Relaxed crystal structures

ZrNF (P21/c), relaxed in r2SCANh:
{"group": "P2_1/c", "cell": {"a": 5.366, "b": 5.313, "c": 5.382, "beta": 99.96}, "sites": [["Zr", "4e", 0.1796, 0.0213, 0.2847], ["N", "4e", 0.0371, 0.7474, 0.5091], ["F", "4e", 0.4509, 0.1708, 0.6591]]}

ZrO2 (Pnma), relaxed in r2SCANh:
{"group": "Pnma", "cell": {"a": 5.564, "b": 3.341, "c": 6.48}, "sites": [["Zr", "4c", 0.2478, 0.25, 0.1086], ["O", "4c", 0.3606, 0.25, 0.4244], ["O", "4c", 0.0234, 0.75, 0.3398]]}

ZrO2 (P42/nmc), relaxed in r2SCANh:
{"group": "P4_2/nmc", "origin": 1, "cell": {"a": 3.593, "c": 5.209}, "sites": [["Zr", "2a", 0, 0, 0], ["O", "4d", 0, 0.5, 0.1979]]}

HfZr2O6 (Immm), relaxed in r2SCANh:
{"group": "Immm", "cell": {"a": 3.584, "b": 5.068, "c": 10.751}, "sites": [["Hf", "2a", 0, 0, 0], ["Zr", "4i", 0, 0, 0.3336], ["O", "4h", 0, 0.2515, 0.5], ["O", "8l", 0, 0.2492, 0.166]]}

LuZr2O5F (Imm2), relaxed in r2SCANh:
{"group": "Imm2", "cell": {"a": 3.604, "b": 11.054, "c": 5.185}, "sites": [["Lu", "2a", 0, 0, 0], ["Zr", "4d", 0, 0.3205, 0.9445], ["F", "2b", 0, 0.5, 0.2607], ["O", "2b", 0, 0.5, 0.776], ["O", "4d", 0, 0.1737, 0.2082], ["O", "4d", 0, 0.1662, 0.6999]]}

LuZr2O5F (P3m1), relaxed in r2SCANh:
{"group": "P3m1", "cell": {"a": 3.621, "c": 8.999}, "sites": [["Lu", "1a", 0, 0, 0], ["Zr", "1b", "1/3", "2/3", 0.3602], ["Zr", "1c", "2/3", "1/3", 0.6793], ["F", "1b", "1/3", "2/3", 0.1024], ["O", "1a", 0, 0, 0.267], ["O", "1c", "2/3", "1/3", 0.4341], ["O", "1b", "1/3", "2/3", 0.5926], ["O", "1a", 0, 0, 0.7488], ["O", "1c", "2/3", "1/3", 0.924]]}

HgZr2O4F2 (C2/m), relaxed in r2SCANh:
{"group": "C2/m", "cell": {"a": 16.593, "b": 3.494, "c": 3.871, "beta": 91.08}, "sites": [["Hg", "2a", 0, 0, 0], ["Zr", "4i", 0.1778, 0.5, 0.7422], ["O", "4i", 0.1192, 0, 0.9023], ["O", "4i", 0.2343, 0.5, 0.2588], ["F", "4i", 0.0783, 0.5, 0.4325]]}

HgZr2O4F2 (C2/m), relaxed in r2SCANh:
{"group": "C2/m", "cell": {"a": 11.754, "b": 3.674, "c": 5.625, "beta": 111.27}, "sites": [["Hg", "2a", 0, 0, 0], ["Zr", "4i", 0.1844, 0.5, 0.6885], ["O", "4i", 0.1694, 0, 0.9806], ["O", "4i", 0.1843, 0, 0.5232], ["F", "4i", -0.0065, 0.5, 0.2938]]}

HfZr2O6 (C2/m), relaxed in r2SCANh:
{"group": "C2/m", "cell": {"a": 15.757, "b": 3.337, "c": 4.102, "beta": 104.87}, "sites": [["Hf", "2a", 0, 0, 0], ["Zr", "4i", 0.1731, 0.5, 0.6708], ["O", "4i", 0.1052, 0, 0.7846], ["O", "4i", 0.2329, 0.5, 0.2453], ["O", "4i", 0.0624, 0.5, 0.2693]]}

TlZr2O5F (Cm), relaxed in r2SCANh:
{"group": "Cm", "cell": {"a": 11.813, "b": 3.663, "c": 5.402, "beta": 111.53}, "sites": [["Tl", "2a", 0, 0, 0], ["Zr", "2a", 0.1662, 0.5, 0.6172], ["Zr", "2a", 0.816, 0.5, 0.2611], ["F", "2a", -0.0137, 0.5, 0.6875], ["O", "2a", -0.0077, 0.5, 0.2426], ["O", "2a", 0.1717, 0, 0.4515], ["O", "2a", 0.8184, 0, -0.0375], ["O", "2a", 0.1573, 0, 0.9175], ["O", "2a", 0.8089, 0, 0.433]]}

TlZr2O5F (Cm), relaxed in r2SCANh:
{"group": "Cm", "cell": {"a": 16.337, "b": 3.582, "c": 3.739, "beta": 97.06}, "sites": [["Tl", "2a", 0, 0, 0], ["Zr", "2a", 0.1594, 0.5, 0.5916], ["Zr", "2a", 0.8143, 0.5, 0.1739], ["O", "2a", 0.0984, 0, 0.5706], ["O", "2a", 0.8732, 0, 0.0528], ["O", "2a", 0.2234, 0.5, 0.1285], ["O", "2a", 0.759, 0.5, 0.6366], ["O", "2a", 0.0679, 0.5, 0.0544], ["F", "2a", 0.9266, 0.5, 0.5279]]}

ZrNI (Pmmn), relaxed in r2SCANh:
{"group": "Pmmn", "origin": 2, "cell": {"a": 4.103, "b": 3.751, "c": 9.804}, "sites": [["Zr", "2b", 0.25, 0.75, 0.087], ["N", "2a", 0.25, 0.25, 0.9769], ["I", "2a", 0.25, 0.25, 0.3223]]}

HgZr2O4F2 (Imm2), relaxed in r2SCANh:
{"group": "Imm2", "cell": {"a": 3.497, "b": 16.788, "c": 3.842}, "sites": [["Hg", "2a", 0, 0, 0], ["Zr", "4d", 0, 0.3219, 0.3174], ["O", "4d", 0, 0.12, 0.9808], ["O", "4d", 0, 0.2659, 0.8264], ["F", "4d", 0, 0.4208, 0.0153]]}

HgZr2O4F2 (C2/m), relaxed in r2SCANh:
{"group": "C2/m", "cell": {"a": 10.802, "b": 4.01, "c": 6.547, "beta": 112.83}, "sites": [["Hg", "2a", 0, 0, 0], ["Zr", "4i", 0.8308, 0, 0.3899], ["O", "4i", 0.9953, 0, 0.3043], ["F", "4i", 0.6828, 0, 0.0866], ["O", "4i", 0.293, 0, 0.4188]]}
